Relaxed structures: Fm-3m MgS(100) on Pbca HfO2(001)

4 cells of MgS(100) on 1 of HfO2(001), with [001] along [100]; the film is strained by −2.8% and −3.8% in the plane and +2.3% along its normal. The learned potential PET-MAD placed the film on the substrate, for up to three pairs of terminations. DFT then relaxed up to 6 Å on each side of the interface, with the rest of the substrate held and the rest of the film rigid, and the same atoms of each slab alone.

The interface (28 Hf, 28 Mg, 56 O and 28 S atoms), relaxed in r2SCAN+rVV10:
140
Lattice="5.037 0 0 0 9.9676 0 0 0 50.4" pbc="T T F"
O 2.62 4.955 7.513
O 4.933 9.943 7.516
O 0.306 2.807 7.777
O 2.214 7.791 7.776
Hf 3.788 3.776 8.54
Hf 3.769 8.76 8.542
Hf 0.967 1.214 8.716
Hf 1.555 6.196 8.715
O 2.897 2.089 9.123
O 4.663 7.073 9.122
O 0.092 4.8 9.84
O 2.43 9.782 9.841
O 2.598 4.78 10.018
O 4.961 9.766 10.019
O 0.425 2.192 10.477
O 2.095 7.175 10.477
Hf 3.688 1.139 10.992
Hf 3.872 6.123 10.989
Hf 1.298 3.841 11.374
Hf 1.223 8.825 11.374
O 3.108 2.874 11.87
O 4.449 7.86 11.87
O 2.475 0.21 12.42
O 0.046 5.194 12.419
O 4.986 0.265 12.59
O 2.572 5.249 12.589
O 0.662 2.902 13.17
O 1.856 7.885 13.17
Hf 3.807 3.836 13.632
Hf 3.749 8.819 13.632
Hf 1.288 1.148 13.998
Hf 1.23 6.132 13.998
O 3.181 2.082 14.46
O 4.375 7.066 14.46
O 2.506 4.749 15.057
O 0.012 9.733 15.057
O 5.025 4.749 15.18
O 2.531 9.733 15.18
O 0.662 2.082 15.777
O 1.856 7.066 15.777
Hf 3.807 1.148 16.239
Hf 3.749 6.132 16.239
Hf 1.288 3.836 16.605
Hf 1.23 8.819 16.605
O 3.181 2.902 17.067
O 4.375 7.885 17.067
O 2.506 0.234 17.664
O 0.012 5.218 17.664
O 5.025 0.234 17.787
O 2.531 5.218 17.787
O 0.662 2.902 18.384
O 1.856 7.885 18.384
Hf 3.807 3.836 18.846
Hf 3.749 8.819 18.846
Hf 1.288 1.148 19.212
Hf 1.23 6.132 19.212
O 3.181 2.082 19.674
O 4.375 7.066 19.674
O 2.474 4.718 20.261
O 0.044 9.701 20.261
O 4.995 4.77 20.432
O 2.561 9.753 20.432
O 0.61 2.104 20.956
O 1.908 7.088 20.956
Hf 3.833 1.143 21.467
Hf 3.722 6.127 21.467
Hf 1.196 3.835 21.852
Hf 1.322 8.818 21.852
O 2.983 2.8 22.374
O 4.572 7.784 22.374
O 0.063 0.233 22.862
O 2.455 5.217 22.862
O 2.614 0.146 22.983
O 4.942 5.13 22.982
O 0.437 2.812 23.596
O 2.082 7.796 23.596
Hf 3.572 3.79 24.1
Hf 3.983 8.774 24.1
Hf 1.37 1.214 24.328
Hf 1.149 6.198 24.328
O 3.216 1.944 24.899
O 4.339 6.928 24.899
O 1.891 4.525 25.112
O 0.627 9.509 25.112
Mg 3.659 1.782 26.87
S 4.023 4.28 26.915
Mg 3.897 6.766 26.87
S 3.533 9.264 26.915
S 1.129 1.803 26.978
Mg 1.47 4.273 27.026
S 1.389 6.787 26.978
Mg 1.048 9.257 27.026
Mg 1.227 1.767 29.626
S 3.745 1.769 29.591
S 1.321 4.261 29.627
Mg 3.844 4.26 29.594
Mg 1.291 6.751 29.626
S 3.81 6.753 29.591
S 1.197 9.245 29.627
Mg 3.711 9.244 29.594
S 1.259 1.77 32.257
Mg 3.778 1.77 32.257
Mg 1.259 4.262 32.257
S 3.778 4.262 32.257
S 1.259 6.754 32.257
Mg 3.778 6.754 32.257
Mg 1.259 9.246 32.257
S 3.778 9.246 32.257
Mg 1.259 1.77 34.905
S 3.778 1.77 34.905
S 1.259 4.262 34.905
Mg 3.778 4.262 34.905
Mg 1.259 6.754 34.905
S 3.778 6.754 34.905
S 1.259 9.246 34.905
Mg 3.778 9.246 34.905
S 1.259 1.77 37.554
Mg 3.778 1.77 37.554
Mg 1.259 4.262 37.554
S 3.778 4.262 37.554
S 1.259 6.754 37.554
Mg 3.778 6.754 37.554
Mg 1.259 9.246 37.554
S 3.778 9.246 37.554
S 3.777 1.768 40.167
S 1.259 4.26 40.167
S 3.777 6.752 40.167
S 1.259 9.243 40.167
Mg 1.258 1.768 40.261
Mg 3.777 4.26 40.261
Mg 1.258 6.752 40.261
Mg 3.777 9.244 40.261
Mg 3.777 1.767 42.712
Mg 1.258 4.259 42.712
Mg 3.777 6.751 42.712
Mg 1.258 9.243 42.712
S 1.26 1.766 42.916
S 3.778 4.258 42.916
S 1.26 6.75 42.916
S 3.778 9.242 42.916

The strained slab of Fm-3m MgS(100) alone (28 Mg and 28 S atoms), relaxed in r2SCAN+rVV10:
56
Lattice="5.037 0 0 0 9.9676 0 0 0 30.24" pbc="T T F"
S 1.258 1.767 7.096
S 3.777 4.259 7.096
S 1.258 6.751 7.097
S 3.777 9.243 7.096
Mg 3.776 1.767 7.303
Mg 1.258 4.259 7.303
Mg 3.777 6.751 7.303
Mg 1.258 9.243 7.303
Mg 1.259 1.769 9.772
S 3.777 1.769 9.843
S 1.259 4.26 9.843
Mg 3.777 4.26 9.771
Mg 1.258 6.752 9.772
S 3.777 6.752 9.843
S 1.258 9.244 9.843
Mg 3.777 9.244 9.771
S 1.259 1.772 12.472
Mg 3.777 1.772 12.472
Mg 1.259 4.264 12.472
S 3.777 4.264 12.472
S 1.259 6.756 12.472
Mg 3.777 6.756 12.472
Mg 1.259 9.248 12.472
S 3.777 9.248 12.472
Mg 1.259 1.772 15.121
S 3.777 1.772 15.121
S 1.259 4.264 15.121
Mg 3.777 4.264 15.121
Mg 1.259 6.756 15.121
S 3.777 6.756 15.121
S 1.259 9.248 15.121
Mg 3.777 9.248 15.121
S 1.259 1.772 17.769
Mg 3.777 1.772 17.769
Mg 1.259 4.264 17.769
S 3.777 4.264 17.769
S 1.259 6.756 17.769
Mg 3.777 6.756 17.769
Mg 1.259 9.248 17.769
S 3.777 9.248 17.769
S 3.777 1.77 20.383
S 1.259 4.262 20.383
S 3.777 6.754 20.383
S 1.259 9.246 20.383
Mg 1.258 1.771 20.477
Mg 3.777 4.263 20.477
Mg 1.258 6.755 20.477
Mg 3.777 9.246 20.477
Mg 3.777 1.77 22.928
Mg 1.258 4.262 22.928
Mg 3.777 6.754 22.928
Mg 1.258 9.245 22.928
S 1.26 1.769 23.132
S 3.778 4.261 23.132
S 1.26 6.753 23.132
S 3.778 9.245 23.132
